Relaxed point defects in Ba3Mo2O6N2 (R-3m)

Each is one defect in a periodic cell, named by the atoms that it adds and removes. Nearby atoms may have rearranged, and its site needn't be the most stable one. Unless it was free, the lattice is the bulk crystal's, which may come from another functional.

One interstitial N atom (Ba12Mo8N9O24, charge -4, atomic moments summing to 0.9 μB), loosely relaxed in r2SCAN:
53
Lattice="-5.9897 -3.4581 7.1406 0 6.9163 7.1406 -5.9897 3.4581 -7.1406" pbc="T T T"
O -7.649 2.655 -4.922
O -6.228 5.152 -4.946
Ba -6.287 3.203 -2.608
O -7.329 5.875 -2.163
Mo -2.974 1.754 -1.611
Mo -5.892 6.877 -1.601
Mo -8.975 1.746 -1.057
N -5.183 3.99 -0.373
N -7.476 2.58 0.006
Ba -8.944 5.186 0.001
N -2.846 1.728 0.102
N -5.961 7.062 0.107
N -9.841 1.274 0.395
Mo -6.021 3.408 1.057
O -5.626 1.743 1.967
O -7.304 4.49 2.043
O -8.992 6.883 2.109
O -7.605 -0.727 2.197
O -10.431 4.215 2.155
O -4.678 9.217 2.208
O -4.521 4.307 2.298
O -1.413 4.34 2.277
O -2.852 6.94 2.251
Ba -8.691 1.936 2.643
Ba -5.926 6.629 2.748
Ba -3.119 1.847 2.773
Ba -2.992 5.166 4.292
Ba -5.852 -0.162 4.372
Ba -8.99 5.426 4.391
O -8.808 -0.013 4.903
O -7.28 2.448 4.941
O -4.314 2.744 5.038
O -10.239 2.876 4.968
O -6.01 5.168 5.023
O -4.515 7.806 5.001
O -3.326 -0.051 5.146
O -7.658 7.583 5.122
Mo -5.906 3.44 5.575
N -6.145 0.046 7.029
N -2.999 5.211 6.989
N -8.984 5.087 7.052
Ba -0.081 6.839 7.123
Ba -6.032 6.857 7.149
Ba -8.861 1.709 7.173
N -5.954 3.43 7.3
Mo -5.994 -0.071 8.738
Mo -3.054 5.163 8.713
Mo -9.042 5.192 8.767
O -4.631 5.885 9.259
Ba -5.953 3.421 9.996
O -6.102 1.655 12.019
O -7.523 4.278 12.027
O -4.431 4.292 12.003

O in place of one Ba atom (Ba11Mo8N8O25, charge -2), loosely relaxed in r2SCAN:
52
Lattice="-5.9897 -3.4581 7.1406 0 6.9163 7.1406 -5.9897 3.4581 -7.1406" pbc="T T T"
O -7.541 2.566 -5.113
O -4.428 2.565 -5.102
O -5.985 5.255 -5.103
Mo -9.023 1.706 -1.572
Mo -2.953 1.706 -1.569
Mo -5.991 6.967 -1.564
O -6.005 3.422 -1.479
N -5.997 3.444 -0.198
Ba -5.983 0.019 -0.04
Ba -8.967 5.17 -0.04
Ba -3.026 5.167 -0.038
N -9.044 1.698 0.156
N -2.944 1.704 0.16
N -5.988 6.978 0.165
Mo -5.996 3.448 1.556
O -7.446 -0.914 2.143
O -4.523 -0.905 2.145
O -5.996 1.702 2.127
O -7.518 4.308 2.124
O -4.483 4.323 2.127
O -10.508 4.385 2.147
O -1.485 4.372 2.144
O -9.028 6.906 2.136
O -2.946 6.903 2.139
Ba -9.326 1.535 2.915
Ba -2.641 1.526 2.915
Ba -5.99 7.339 2.919
Ba -5.988 0.089 4.243
Ba -8.902 5.143 4.237
Ba -3.082 5.137 4.238
O -7.475 2.594 4.914
O -4.509 2.593 4.913
O -5.993 5.168 4.915
O -8.787 -0.037 4.976
O -3.196 -0.037 4.976
O -10.417 2.785 4.982
O -1.568 2.79 4.983
O -7.62 7.617 4.981
O -4.352 7.616 4.977
Mo -5.992 3.454 5.543
N -5.988 0.174 6.918
N -8.835 5.103 6.914
N -3.153 5.102 6.913
N -5.99 3.456 7.269
Mo -5.992 0.08 8.633
Mo -8.914 5.147 8.629
Mo -3.06 5.149 8.627
Ba -5.991 3.458 9.972
O -5.99 1.772 12.115
O -7.446 4.31 12.114
O -4.522 4.304 12.102
Ba -5.977 3.466 14.251

O in place of one Ba atom (Ba11Mo8N8O25, charge -4), loosely relaxed in r2SCAN:
52
Lattice="-5.9897 -3.4581 7.1406 0 6.9163 7.1406 -5.9897 3.4581 -7.1406" pbc="T T T"
O -5.993 3.449 -3.378
Mo -9.082 1.657 -1.448
Mo -2.899 1.652 -1.446
Mo -5.987 7.055 -1.442
N -5.994 3.37 -0.167
Ba -5.993 0.009 0.008
Ba -8.959 5.182 0.009
Ba -3.022 5.174 0.009
N -9.228 1.568 0.262
N -2.76 1.572 0.266
N -5.989 7.167 0.272
Mo -5.994 3.409 1.541
O -5.997 1.668 2.102
O -7.507 4.293 2.074
O -4.481 4.291 2.075
O -7.405 -0.982 2.166
O -4.569 -0.972 2.162
O -1.471 4.448 2.167
O -10.511 4.453 2.165
O -9.041 6.888 2.188
O -2.934 6.88 2.184
Ba -5.993 7.97 3.147
Ba -9.884 1.198 3.158
Ba -2.097 1.199 3.154
Ba -5.989 0.181 4.192
Ba -8.768 5.057 4.188
Ba -3.217 5.056 4.188
O -7.457 2.576 4.952
O -4.524 2.576 4.952
O -5.991 5.116 4.987
O -10.411 2.845 5.139
O -1.564 2.851 5.135
O -7.662 7.567 5.143
O -4.32 7.567 5.141
O -8.755 -0.071 5.151
O -3.219 -0.064 5.158
Mo -5.991 3.413 5.647
N -5.992 0.448 6.839
N -8.546 4.886 6.847
N -3.436 4.88 6.846
Ba -5.982 -3.404 7.059
N -5.991 3.369 7.378
Mo -5.99 0.24 8.543
Mo -8.798 5.055 8.538
Mo -3.178 5.06 8.535
O -10.316 5.965 8.836
O -1.659 5.969 8.825
O -5.988 -1.518 8.904
Ba -5.99 3.453 10.042
O -5.978 1.816 12.141
O -7.434 4.3 12.109
O -4.551 4.316 12.102

O in place of one Ba atom (Ba11Mo8N8O25, charge -1, atomic moments summing to 0.8 μB), loosely relaxed in r2SCAN:
52
Lattice="-5.9897 -3.4581 7.1406 0 6.9163 7.1406 -5.9897 3.4581 -7.1406" pbc="T T T"
O -7.554 2.582 -5.116
O -4.427 2.578 -5.102
O -5.994 5.271 -5.105
O -5.987 3.404 -1.602
Mo -9.033 1.708 -1.536
Mo -2.949 1.709 -1.537
Mo -5.994 6.972 -1.521
N -5.975 3.398 -0.36
N -9.066 1.695 0.191
N -2.942 1.709 0.19
N -5.993 6.995 0.207
Mo -5.981 3.42 1.474
O -7.471 4.205 2.043
O -5.963 1.719 2.077
O -4.486 4.2 2.058
O -7.446 -0.931 2.171
O -4.533 -0.938 2.176
O -10.502 4.393 2.174
O -1.475 4.398 2.173
O -8.997 6.9 2.165
O -2.97 6.902 2.167
Ba -9.369 1.526 2.936
Ba -2.629 1.527 2.928
Ba -5.995 7.422 2.958
Ba -5.991 0.07 4.256
Ba -8.924 5.159 4.258
Ba -3.06 5.157 4.259
O -7.479 2.61 4.842
O -4.511 2.608 4.846
O -5.997 5.178 4.835
O -8.805 -0.028 5.012
O -3.177 -0.027 5.018
O -10.421 2.776 5.032
O -1.566 2.774 5.029
O -7.614 7.631 5.033
O -4.36 7.628 5.02
Mo -5.995 3.467 5.468
N -5.99 0.246 6.938
N -8.799 5.071 6.935
N -3.201 5.064 6.934
Ba -5.978 -3.443 7.12
Ba -8.865 1.799 7.08
Ba -3.129 1.806 7.074
Ba -5.983 6.797 7.097
N -5.995 3.463 7.198
Mo -3.064 5.14 8.648
Mo -5.99 0.1 8.654
Mo -8.917 5.143 8.651
Ba -5.993 3.464 9.983
O -5.994 1.77 12.137
O -7.448 4.314 12.132
O -4.523 4.306 12.115

O in place of one Ba atom (Ba11Mo8N8O25, charge -3, atomic moments summing to 0.8 μB), loosely relaxed in r2SCAN:
52
Lattice="-5.9897 -3.4581 7.1406 0 6.9163 7.1406 -5.9897 3.4581 -7.1406" pbc="T T T"
O -5.99 3.442 -3.217
Mo -9.071 1.668 -1.473
Mo -2.91 1.661 -1.472
Mo -5.985 7.032 -1.471
N -5.995 3.363 -0.196
Ba -5.994 0.008 0.007
Ba -8.969 5.191 0.006
Ba -3.006 5.178 0.007
N -9.21 1.574 0.242
N -2.779 1.578 0.244
N -5.989 7.138 0.248
Mo -5.995 3.41 1.521
O -5.999 1.679 2.11
O -7.502 4.293 2.071
O -4.483 4.287 2.071
O -7.443 -0.951 2.171
O -4.532 -0.939 2.167
O -10.511 4.406 2.169
O -1.469 4.401 2.174
O -9.019 6.907 2.188
O -2.959 6.897 2.185
Ba -9.654 1.327 3.085
Ba -2.321 1.33 3.083
Ba -5.993 7.712 3.077
Ba -5.988 0.147 4.215
Ba -8.803 5.074 4.201
Ba -3.183 5.073 4.2
O -7.466 2.576 4.928
O -4.516 2.576 4.932
O -5.992 5.133 4.958
O -8.775 -0.063 5.117
O -3.195 -0.053 5.125
O -10.415 2.814 5.103
O -1.56 2.827 5.098
O -7.65 7.584 5.107
O -4.334 7.583 5.106
Mo -5.992 3.421 5.599
N -5.994 0.332 6.883
N -3.334 4.948 6.879
N -8.651 4.952 6.88
Ba -5.981 -3.413 7.055
N -5.995 3.387 7.327
Mo -5.99 0.153 8.589
Mo -8.859 5.093 8.578
Mo -3.119 5.1 8.575
O -5.987 -1.608 9.032
O -10.383 5.998 8.975
O -1.593 6.002 8.965
Ba -5.99 3.447 10.013
O -5.971 1.8 12.125
O -7.441 4.304 12.095
O -4.545 4.328 12.087

O in place of one Ba atom (Ba11Mo8N8O25, charge -5, atomic moments summing to 0.8 μB), loosely relaxed in r2SCAN:
52
Lattice="-5.9897 -3.4581 7.1406 0 6.9163 7.1406 -5.9897 3.4581 -7.1406" pbc="T T T"
O -5.995 3.434 -3.355
Mo -9.061 1.662 -1.414
Mo -2.918 1.657 -1.411
Mo -5.985 7.041 -1.432
N -5.994 3.311 -0.16
Ba -5.994 0.012 -0.004
Ba -2.984 5.163 -0.004
N -9.249 1.564 0.3
N -2.737 1.571 0.305
N -5.989 7.113 0.284
Mo -5.994 3.388 1.548
O -7.404 -0.985 2.145
O -4.568 -0.973 2.141
O -5.997 1.658 2.135
O -7.507 4.285 2.065
O -4.481 4.282 2.066
O -10.516 4.479 2.19
O -1.465 4.475 2.194
O -9.045 6.89 2.169
O -2.928 6.88 2.167
Ba -9.879 1.174 3.168
Ba -2.101 1.179 3.164
Ba -5.992 7.954 3.151
Ba -5.988 0.119 4.228
Ba -8.777 5.094 4.182
Ba -3.209 5.093 4.181
O -7.461 2.591 4.946
O -4.521 2.592 4.948
O -5.991 5.124 4.962
O -8.712 -0.059 5.128
O -3.266 -0.05 5.133
O -10.412 2.828 5.138
O -1.564 2.841 5.134
O -7.656 7.548 5.12
O -4.327 7.548 5.121
Mo -5.992 3.425 5.634
N -8.565 4.887 6.822
N -3.422 4.882 6.822
N -5.998 0.474 6.867
Ba -5.979 -3.354 7.035
Ba -3.004 1.712 7.135
N -5.993 3.402 7.365
Mo -8.808 5.06 8.516
Mo -3.168 5.065 8.513
Mo -5.99 0.244 8.57
O -10.341 5.952 8.826
O -1.634 5.957 8.812
O -5.986 -1.514 8.933
Ba -5.99 3.482 10.055
O -7.427 4.327 12.096
O -4.559 4.349 12.086
O -5.972 1.811 12.167

O in place of one Mo atom (Ba12Mo7N8O25, charge -2), loosely relaxed in r2SCAN:
52
Lattice="-5.9897 -3.4581 7.1406 0 6.9163 7.1406 -5.9897 3.4581 -7.1406" pbc="T T T"
O -7.471 2.604 -5.028
O -4.494 2.63 -5.018
O -6 5.183 -4.993
Ba -5.993 3.436 -3.02
Mo -8.929 1.768 -1.639
Mo -3.047 1.77 -1.637
Mo -5.992 6.862 -1.649
N -6.004 3.245 0.013
Ba -5.981 -0.025 0.054
N -8.85 1.835 0.082
N -3.138 1.827 0.083
Ba -8.962 5.177 0.087
Ba -3.02 5.183 0.09
N -5.994 6.72 0.068
O -5.996 3.339 1.171
O -7.465 -0.901 2.209
O -4.504 -0.9 2.212
O -10.531 4.371 2.195
O -1.442 4.386 2.193
O -9.07 6.948 2.193
O -2.915 6.956 2.194
O -5.991 1.569 2.277
O -7.685 4.412 2.327
O -4.289 4.416 2.334
Ba -8.586 1.996 2.728
Ba -3.397 2.004 2.727
Ba -5.988 6.351 2.699
Ba -5.988 0.015 4.327
Ba -9.011 5.22 4.326
Ba -2.965 5.228 4.327
O -9.043 0.022 4.896
O -2.927 0.019 4.889
O -10.489 2.573 4.878
O -1.5 2.584 4.874
O -7.468 7.789 4.898
O -4.507 7.794 4.89
O -4.511 2.547 5.122
O -7.482 2.566 5.119
O -5.986 5.169 5.104
Mo -5.992 3.445 5.677
N -5.989 0.004 7.008
N -8.936 5.201 7.012
N -3.056 5.189 7.01
Ba -5.981 -3.414 7.141
N -5.995 3.467 7.397
Mo -5.991 -0.002 8.732
Mo -8.979 5.213 8.735
Mo -2.998 5.204 8.732
Ba -5.988 3.472 10.004
O -7.502 4.358 12.132
O -4.472 4.359 12.125
O -5.987 1.72 12.151

O in place of one Mo atom (Ba12Mo7N8O25, charge -4), loosely relaxed in r2SCAN:
52
Lattice="-5.9897 -3.4581 7.1406 0 6.9163 7.1406 -5.9897 3.4581 -7.1406" pbc="T T T"
O -4.51 2.593 -5.062
O -7.457 2.558 -4.974
O -6.099 5.207 -5.018
Ba -5.932 3.497 -3.061
Mo -8.924 1.734 -1.628
Mo -3.04 1.789 -1.638
Mo -5.993 6.867 -1.641
N -6.055 3.326 -0.491
Ba -0.027 0.048 0.022
Ba -5.995 0.175 0.123
N -8.917 1.734 0.097
N -3.12 1.85 0.083
Ba -8.84 5.093 0.133
Ba -3.253 5.084 0.12
N -5.958 6.692 0.075
O -6.335 3.223 0.708
O -7.461 -0.926 2.195
O -4.499 -0.946 2.158
O -10.544 4.383 2.186
O -1.436 4.451 2.156
O -9.089 6.927 2.153
O -2.905 6.954 2.197
O -4.265 4.455 2.443
O -5.9 1.439 2.473
O -7.705 4.514 2.464
Ba -8.319 2.095 2.719
Ba -5.982 6.31 2.749
Ba -3.489 2.065 2.754
Ba -9.061 5.231 4.35
Ba -2.957 5.248 4.342
Ba -5.946 -0.082 4.351
O -10.493 2.623 4.828
O -8.974 0.028 4.87
O -2.985 -0.013 4.906
O -1.509 2.607 4.882
O -7.541 7.651 4.891
O -4.508 7.828 4.891
O -4.477 2.554 5.229
O -5.875 5.203 5.211
O -7.496 2.633 5.253
Mo -5.957 3.471 5.764
N -5.972 -0.001 7.001
N -8.926 5.162 7
N -2.908 5.22 6.999
N -5.919 3.512 7.474
Mo -6.007 0.023 8.718
Mo -8.972 5.197 8.716
Mo -2.974 5.183 8.719
Ba -5.998 3.459 9.997
O -7.505 4.353 12.135
O -4.49 4.35 12.118
O -5.989 1.732 12.181

O in place of one Mo atom (Ba12Mo7N8O25, charge -1, atomic moments summing to 1 μB), loosely relaxed in r2SCAN:
52
Lattice="-5.9897 -3.4581 7.1406 0 6.9163 7.1406 -5.9897 3.4581 -7.1406" pbc="T T T"
O -7.467 2.591 -4.989
O -4.488 2.629 -4.986
O -6.005 5.19 -4.973
Ba -5.99 3.456 -2.949
Mo -8.947 1.751 -1.637
Mo -3.032 1.753 -1.636
Mo -5.992 6.876 -1.638
Ba -5.977 -0.014 0.041
Ba -8.983 5.191 0.035
Ba -2.997 5.203 0.034
N -8.892 1.798 0.081
N -3.106 1.788 0.081
N -5.998 3.369 0.06
N -5.994 6.755 0.078
O -5.993 3.426 1.23
O -7.476 -0.909 2.211
O -4.486 -0.898 2.217
O -10.512 4.349 2.2
O -1.472 4.362 2.199
O -9.011 6.928 2.201
O -2.983 6.936 2.205
O -5.991 1.551 2.269
O -7.656 4.416 2.271
O -4.321 4.416 2.27
Ba -8.692 1.902 2.735
Ba -3.287 1.905 2.737
Ba -5.992 6.569 2.732
Ba -5.989 -0.003 4.346
Ba -9 5.2 4.351
Ba -2.98 5.204 4.353
O -9.018 0.019 4.911
O -2.945 0.014 4.904
O -10.489 2.568 4.893
O -1.503 2.584 4.891
O -7.467 7.782 4.912
O -4.513 7.797 4.896
O -7.489 2.595 5.056
O -4.499 2.575 5.06
O -5.978 5.185 5.053
Mo -5.989 3.457 5.624
N -5.995 -0.005 7.016
N -8.974 5.182 7.017
N -3.012 5.183 7.018
Ba -5.983 -3.424 7.152
N -5.993 3.462 7.345
Mo -5.995 0.001 8.741
Mo -8.991 5.196 8.742
Mo -2.983 5.19 8.742
Ba -5.989 3.462 9.986
O -5.985 1.723 12.144
O -7.501 4.332 12.12
O -4.479 4.338 12.112

O in place of one Mo atom (Ba12Mo7N8O25, charge -3, atomic moments summing to 0.7 μB), loosely relaxed in r2SCAN:
52
Lattice="-5.9897 -3.4581 7.1406 0 6.9163 7.1406 -5.9897 3.4581 -7.1406" pbc="T T T"
O -7.441 2.533 -5.009
O -4.476 2.681 -5.044
O -6.121 5.195 -4.994
Ba -5.992 3.453 -3.067
Mo -8.936 1.726 -1.619
Mo -3.033 1.8 -1.637
Mo -6.003 6.86 -1.64
N -5.917 3.415 -0.307
Ba -5.971 0.021 0.104
N -8.905 1.754 0.102
N -3.083 1.842 0.085
Ba -8.951 5.139 0.117
Ba -3.148 5.17 0.121
N -5.943 6.695 0.075
O -6.214 3.293 0.835
O -1.426 4.464 2.149
O -7.442 -0.937 2.216
O -4.492 -0.946 2.201
O -10.541 4.346 2.208
O -9.098 6.917 2.191
O -2.932 6.98 2.198
O -5.954 1.466 2.344
O -7.72 4.467 2.389
O -4.252 4.463 2.422
Ba -8.443 2.035 2.718
Ba -3.482 2.086 2.718
Ba -5.982 6.296 2.719
Ba -5.943 -0.032 4.337
Ba -9.049 5.208 4.346
Ba -2.934 5.273 4.336
O -10.526 2.565 4.841
O -8.985 0.047 4.894
O -2.912 -0.019 4.922
O -1.536 2.616 4.906
O -7.493 7.715 4.926
O -4.515 7.852 4.906
O -4.555 2.466 5.159
O -7.528 2.65 5.197
O -5.895 5.171 5.151
Mo -5.978 3.448 5.718
N -5.952 -0.026 7.008
N -8.909 5.198 7.01
N -2.995 5.167 7.014
Ba -6.011 -3.389 7.151
N -5.922 3.485 7.434
Mo -6.01 0.005 8.729
Mo -8.973 5.228 8.73
Mo -2.981 5.168 8.736
Ba -5.993 3.465 10.002
O -7.51 4.354 12.121
O -4.492 4.351 12.117
O -5.981 1.723 12.173

N in place of one Ba atom (Ba11Mo8N9O24, charge +1, atomic moments summing to 1.5 μB), loosely relaxed in r2SCAN:
52
Lattice="-5.9897 -3.4581 7.1406 0 6.9163 7.1406 -5.9897 3.4581 -7.1406" pbc="T T T"
O -7.657 2.593 -5.031
O -6.138 5.128 -4.684
N -6.256 4.748 -3.366
O -7.019 5.701 -2.706
Mo -3.036 1.741 -1.569
Mo -5.844 6.912 -1.614
Mo -8.938 1.806 -1.495
N -6.475 3.178 -0.236
Ba -0.312 0.019 -0.023
Ba -8.987 5.094 0.046
N -2.904 1.634 0.149
N -6.094 6.756 0.061
N -8.669 1.95 0.248
Mo -6.132 3.333 1.522
O -10.472 -0.752 1.827
O -4.574 4.169 1.848
O -4.606 -0.972 2.106
O -9.013 6.872 2.136
O -5.961 1.674 2.225
O -1.485 4.522 2.25
O -3.168 6.99 2.162
O -7.546 -0.826 2.289
O -7.55 4.144 2.269
O -10.539 4.325 2.289
Ba -3.208 1.509 2.777
Ba -9.082 1.581 2.948
Ba -5.992 7.508 2.879
Ba -3.231 5.288 4.231
Ba -8.792 5.274 4.33
Ba -6.05 -0.073 4.414
O -7.254 2.405 4.945
O -7.621 7.717 4.934
O -3.256 -0.001 4.981
O -4.281 2.734 4.954
O -5.979 5.134 4.968
O -4.468 7.685 5.016
O -8.922 0.031 5.09
O -10.162 2.973 5.113
Mo -5.871 3.408 5.574
N -2.982 5.1 6.901
N -8.601 5.102 6.965
Ba -8.814 1.832 7.146
Ba -6.091 6.906 7.109
N -6.023 -0.087 7.202
N -5.873 3.297 7.3
Mo -3.089 5.117 8.623
Mo -8.941 5.222 8.647
Mo -6.063 0.074 8.889
Ba -5.955 3.497 10.007
O -7.529 4.389 12.03
O -6.086 1.707 12.181
O -4.473 4.356 12.388

N in place of one Ba atom (Ba11Mo8N9O24, charge -1, atomic moments summing to 1.5 μB), loosely relaxed in r2SCAN:
52
Lattice="-5.9897 -3.4581 7.1406 0 6.9163 7.1406 -5.9897 3.4581 -7.1406" pbc="T T T"
O -7.55 2.567 -5.111
O -4.432 2.567 -5.11
O -5.99 5.262 -5.102
N -5.991 3.426 -1.613
Mo -9.041 1.698 -1.525
Mo -2.94 1.696 -1.525
Mo -5.989 6.983 -1.519
N -5.989 3.442 -0.426
N -9.092 1.673 0.2
N -2.889 1.675 0.201
N -5.99 7.029 0.207
Mo -5.991 3.445 1.481
O -5.99 1.743 2.044
O -7.47 4.288 2.044
O -4.513 4.29 2.044
O -7.451 -0.918 2.177
O -4.532 -0.918 2.173
O -10.506 4.384 2.177
O -1.475 4.385 2.177
O -9.029 6.908 2.173
O -2.948 6.907 2.174
Ba -9.386 1.499 2.95
Ba -2.595 1.501 2.949
Ba -5.99 7.406 2.956
Ba -5.99 0.066 4.256
Ba -8.92 5.151 4.252
Ba -3.062 5.152 4.25
O -7.473 2.595 4.829
O -4.508 2.596 4.83
O -5.992 5.167 4.83
O -8.801 -0.035 5.039
O -3.177 -0.032 5.041
O -10.418 2.771 5.046
O -1.56 2.775 5.044
O -7.614 7.627 5.045
O -4.368 7.628 5.046
Mo -5.991 3.454 5.455
N -5.992 0.241 6.938
N -8.773 5.063 6.937
N -3.206 5.062 6.935
Ba -5.988 -3.446 7.117
Ba -8.847 1.807 7.089
Ba -3.134 1.809 7.088
Ba -5.992 6.743 7.088
N -5.991 3.457 7.186
Mo -3.069 5.144 8.65
Mo -5.99 0.09 8.654
Mo -8.913 5.144 8.652
Ba -5.99 3.454 9.98
O -5.985 1.774 12.122
O -7.452 4.304 12.111
O -4.532 4.312 12.107

N in place of one Ba atom (Ba11Mo8N9O24, charge -3), loosely relaxed in r2SCAN:
52
Lattice="-5.9897 -3.4581 7.1406 0 6.9163 7.1406 -5.9897 3.4581 -7.1406" pbc="T T T"
O -4.527 2.5 -5.045
O -7.644 2.426 -4.885
Mo -3.07 1.649 -1.53
Mo -9.007 1.693 -1.51
Mo -5.961 6.894 -1.543
Ba -6.168 0.055 0.041
N -5.956 3.485 -0.029
Ba -8.727 5.103 0.043
Ba -2.937 5.068 0.049
N -3.046 1.611 0.189
N -8.642 1.733 0.17
N -6.076 6.963 0.179
O -11.132 1.771 1.134
Mo -5.912 3.436 1.68
N -0.297 1.801 2.078
O -10.33 4.256 2.128
O -4.612 -0.868 2.187
O -4.246 3.98 2.223
O -3.172 6.83 2.173
O -9.232 6.858 2.213
O -7.558 -0.986 2.29
O -6.165 1.71 2.25
O -7.208 4.601 2.276
O -1.306 4.528 2.4
Ba -9.351 1.485 2.907
Ba -2.758 1.558 2.932
Ba -6.045 7.186 2.934
Ba -8.93 5.051 4.307
Ba -3.098 5.107 4.34
Ba -6.016 0.081 4.378
O -7.729 7.517 4.91
O -8.82 -0.096 5.034
O -3.151 -0.042 5.04
O -7.494 2.677 4.995
O -1.547 2.748 4.999
O -5.899 5.151 5.007
O -1.658 7.565 4.997
O -4.555 7.685 5.046
O -10.392 2.637 5.108
O -4.649 -2.501 5.24
O -4.5 2.574 5.155
Mo -6 3.468 5.704
N -6.297 0.483 6.962
N -8.877 5.128 6.994
N -3.035 5.119 7.026
Ba -0.28 6.688 7.188
N -6.118 3.609 7.418
Mo -5.965 0.164 8.634
Mo -9.01 5.09 8.707
Mo -3.156 5.113 8.743
Ba -6.011 3.466 10.098
O -5.831 1.693 12.139

N in place of one Ba atom (Ba11Mo8N9O24, charge -2, atomic moments summing to 0.8 μB), loosely relaxed in r2SCAN:
52
Lattice="-5.9897 -3.4581 7.1406 0 6.9163 7.1406 -5.9897 3.4581 -7.1406" pbc="T T T"
O -7.561 2.613 -5.122
O -4.431 2.612 -5.123
O -5.995 5.295 -5.085
Mo -9.036 1.712 -1.575
Mo -2.949 1.708 -1.577
N -5.985 3.364 -1.491
Mo -5.991 6.973 -1.543
N -5.983 3.377 -0.274
N -2.902 1.69 0.148
N -9.077 1.694 0.151
N -5.995 6.939 0.188
Mo -5.98 3.405 1.574
O -4.543 -0.962 2.141
O -7.453 -0.943 2.143
O -5.952 1.627 2.143
O -7.563 4.15 2.106
O -4.386 4.138 2.107
O -8.954 6.908 2.148
O -3.026 6.913 2.146
O -10.505 4.424 2.153
O -1.463 4.441 2.155
Ba -9.306 1.57 2.91
Ba -2.702 1.581 2.9
Ba -5.996 7.471 2.951
Ba -5.992 0.067 4.246
Ba -8.886 5.145 4.234
Ba -3.093 5.152 4.237
O -7.475 2.599 4.913
O -4.503 2.6 4.923
O -5.992 5.165 4.88
O -8.795 -0.028 4.978
O -3.184 -0.025 4.979
O -10.415 2.8 4.992
O -1.564 2.802 4.983
O -7.641 7.601 4.997
O -4.348 7.603 4.995
Mo -5.991 3.459 5.536
N -5.992 0.199 6.929
N -8.838 5.083 6.911
N -3.148 5.076 6.912
Ba -5.997 -3.389 7.113
Ba -8.979 1.748 7.098
Ba -2.993 1.749 7.096
Ba -5.993 6.923 7.119
N -5.998 3.469 7.263
Mo -5.99 0.113 8.648
Mo -3.052 5.146 8.625
Mo -8.935 5.151 8.625
Ba -5.991 3.46 9.974
O -7.447 4.32 12.087
O -4.545 4.336 12.091
O -5.986 1.785 12.156

N in place of one Mo atom (Ba12Mo7N9O24, charge +1, atomic moments summing to 1.5 μB), loosely relaxed in r2SCAN:
52
Lattice="-5.9897 -3.4581 7.1406 0 6.9163 7.1406 -5.9897 3.4581 -7.1406" pbc="T T T"
O -7.467 2.666 -5.028
O -4.49 2.581 -4.935
O -5.941 5.24 -4.892
Ba -6.056 3.439 -2.858
Mo -8.942 1.755 -1.57
Mo -3.034 1.751 -1.583
Mo -5.999 6.902 -1.578
Ba -11.861 0.143 0.015
Ba -3.082 5.152 0.021
N -9.024 1.641 0.144
N -3.072 1.843 0.133
N -6.047 3.428 0.146
N -6.005 6.706 0.133
N -6.484 3.166 1.28
O -6.148 2.062 1.877
O -7.314 3.966 1.875
O -7.482 -0.819 2.202
O -4.465 -0.792 2.233
O -10.442 4.378 2.17
O -1.45 4.384 2.165
O -2.95 6.936 2.183
O -8.906 6.949 2.261
O -4.305 4.445 2.426
Ba -9.041 1.695 2.822
Ba -3.06 1.889 2.778
Ba -5.894 6.797 2.788
Ba -5.976 -0.026 4.367
Ba -9.026 5.21 4.367
Ba -2.84 5.292 4.426
O -9.174 -0.007 4.934
O -4.63 2.478 4.878
O -10.522 2.584 4.927
O -1.546 2.701 4.917
O -6.207 5.117 4.868
O -2.882 0.049 5.049
O -7.566 2.495 4.992
O -4.442 7.654 4.985
O -7.407 7.866 4.983
Mo -6.072 3.409 5.494
N -5.951 -0.065 7.02
N -8.978 5.213 7.019
Ba -3.12 1.927 7.088
N -3.106 5.103 7.067
Ba -5.981 6.696 7.084
N -5.961 3.49 7.216
Mo -5.952 0.029 8.739
Mo -8.971 5.207 8.741
Mo -2.982 5.216 8.78
Ba -5.98 3.472 9.938
O -4.438 4.384 12.028
O -7.463 4.42 12.134
O -5.946 1.755 12.21

N in place of one Mo atom (Ba12Mo7N9O24, charge +3), loosely relaxed in r2SCAN:
52
Lattice="-5.9897 -3.4581 7.1406 0 6.9163 7.1406 -5.9897 3.4581 -7.1406" pbc="T T T"
O -7.457 2.518 -4.973
O -4.536 2.524 -5
O -5.995 5.185 -4.887
Ba -5.988 3.371 -2.83
Mo -5.988 6.8 -1.8
Mo -3.019 1.749 -1.587
Mo -8.964 1.75 -1.595
N -6.011 5.337 -0.314
N -9.053 1.784 0.118
N -2.859 1.833 0.12
N -6.019 6.441 0.215
O -5.996 2.181 2.099
O -7.531 -0.917 2.211
O -4.452 -0.879 2.158
N -5.992 3.444 2.17
O -7.084 4.076 2.224
O -4.895 4.069 2.213
O -10.482 4.324 2.224
O -1.467 4.364 2.219
O -8.914 6.839 2.214
O -3.135 6.829 2.198
Ba -8.955 1.641 2.743
Ba -3.029 1.628 2.74
Ba -5.989 6.924 2.925
Ba -5.995 -0.095 4.327
Ba -8.988 5.186 4.376
Ba -2.999 5.196 4.368
O -10.424 2.752 4.739
O -1.549 2.792 4.706
O -9.12 0.011 4.947
O -7.457 2.502 4.874
O -4.517 2.487 4.876
O -5.971 5.111 4.899
O -2.804 0.02 4.97
O -7.48 7.731 5.028
O -4.565 7.803 5.085
Mo -5.983 3.379 5.479
N -8.932 5.045 7.027
N -2.967 5.017 7.016
Ba -6.01 -3.291 7.14
N -5.978 0.01 7.052
Ba -8.7 1.688 7.116
Ba -3.269 1.701 7.124
Ba -6.042 6.641 7.12
N -5.984 3.36 7.208
Mo -9.02 5.099 8.745
Mo -2.965 5.103 8.736
Mo -5.985 -0.01 8.781
Ba -5.981 3.419 9.969
O -7.541 4.328 12.036
O -4.5 4.417 12.047
O -5.941 1.684 12.286
